Relaxed surfaces of Lu2STeIBr (P21/m)

Miller indices refer to the conventional cell with roughly a = 11.2 Å, b = 4.1 Å, c = 9.7 Å, beta = 93.4°. A slab's termination, or an adsorbate's site, needn't be the most stable one. Unless it was free, the lattice is the bulk crystal's, which may come from another functional.

A (001) slab (4 Br, 4 I, 8 Lu, 4 S and 4 Te atoms), relaxed in r2SCAN:
24
Lattice="4.1085 0 0 0 11.161 0 0 0 31.501" pbc="T T F"
I 1.027 1.945 7.618
Br 1.027 8.531 8.201
Lu 3.081 2.268 9.76
Te 3.081 5.279 9.751
Lu 3.081 8.279 10.034
S 3.081 10.886 10.516
S 1.027 2.458 11.477
Lu 1.027 5.066 11.962
Te 1.027 8.066 12.245
Lu 1.027 11.076 12.231
Br 3.081 4.815 13.796
I 3.081 0.237 14.373
I 1.027 3.038 17.128
Br 1.027 9.62 17.705
Lu 3.081 3.359 19.27
Te 3.081 6.37 19.256
Lu 3.081 9.37 19.539
S 3.081 0.816 20.024
S 1.027 3.549 20.985
Lu 1.027 6.157 21.467
Lu 1.027 1.007 21.741
Te 1.027 9.157 21.75
Br 3.081 5.905 23.3
I 3.081 1.329 23.883

A (102) slab (6 Br, 6 I, 12 Lu, 6 S and 6 Te atoms), relaxed in r2SCAN:
36
Lattice="4.1085 0 0 0 25.2706 0 0 0 30.5387" pbc="T T F"
I 1.027 19.13 7.922
Te 3.081 23.043 8.57
Lu 3.081 20.295 9.729
Br 1.027 15.159 10.044
Lu 1.027 23.516 10.607
S 3.081 18.185 11.393
S 1.027 21.074 11.351
I 1.027 8.785 11.807
Lu 3.081 15.575 11.844
Br 3.081 24.719 12.09
Te 3.081 12.66 12.632
Lu 1.027 18.935 12.931
Lu 3.081 9.845 13.697
Br 1.027 4.719 13.954
Te 1.027 16.133 13.997
Lu 1.027 13.23 14.776
I 3.081 19.963 14.841
S 1.027 10.622 15.237
S 3.081 7.734 15.301
I 1.027 23.663 15.698
Lu 3.081 5.126 15.762
Te 3.081 2.222 16.542
Br 3.081 13.637 16.585
Lu 1.027 8.51 16.842
Lu 3.081 24.691 17.608
Te 1.027 5.696 17.907
Br 1.027 18.907 18.449
Lu 1.027 2.781 18.695
I 3.081 9.571 18.732
S 1.027 0.171 19.145
S 3.081 22.552 19.187
Lu 3.081 20.11 19.931
Br 3.081 3.197 20.495
Lu 1.027 23.331 20.81
Te 1.027 20.583 21.968
I 3.081 24.496 22.616

A (10-2) slab (6 Br, 6 I, 12 Lu, 6 S and 6 Te atoms), relaxed in r2SCAN:
36
Lattice="4.1085 0 0 0 23.2625 0 0 0 32.5136" pbc="T T F"
Br 1.027 17.349 7.554
I 1.027 22.565 8.931
Lu 3.081 17.108 9.45
S 3.081 19.354 10.65
Lu 3.081 21.988 11.026
Te 1.027 15.995 11.219
Br 1.027 5.056 12.177
Te 3.081 1.458 12.254
Lu 1.027 18.764 12.342
S 1.027 21.432 12.649
I 1.027 9.463 13.528
Lu 3.081 4.074 13.747
Lu 1.027 0.337 14.176
I 3.081 18.293 14.44
S 3.081 6.25 15.259
Lu 3.081 8.88 15.614
Te 1.027 2.964 15.667
Br 3.081 22.623 15.743
Te 3.081 11.628 16.846
Br 1.027 15.232 16.77
Lu 1.027 5.712 16.899
S 1.027 8.342 17.255
I 1.027 19.561 18.074
Lu 3.081 14.255 18.338
Lu 1.027 10.518 18.766
I 3.081 5.129 18.985
S 3.081 16.422 19.865
Lu 3.081 19.09 20.172
Br 3.081 9.536 20.336
Te 1.027 13.134 20.26
Te 3.081 21.859 21.295
Lu 1.027 15.866 21.487
S 1.027 18.5 21.864
Lu 1.027 20.746 23.063
I 3.081 15.289 23.582
Br 3.081 20.505 24.959
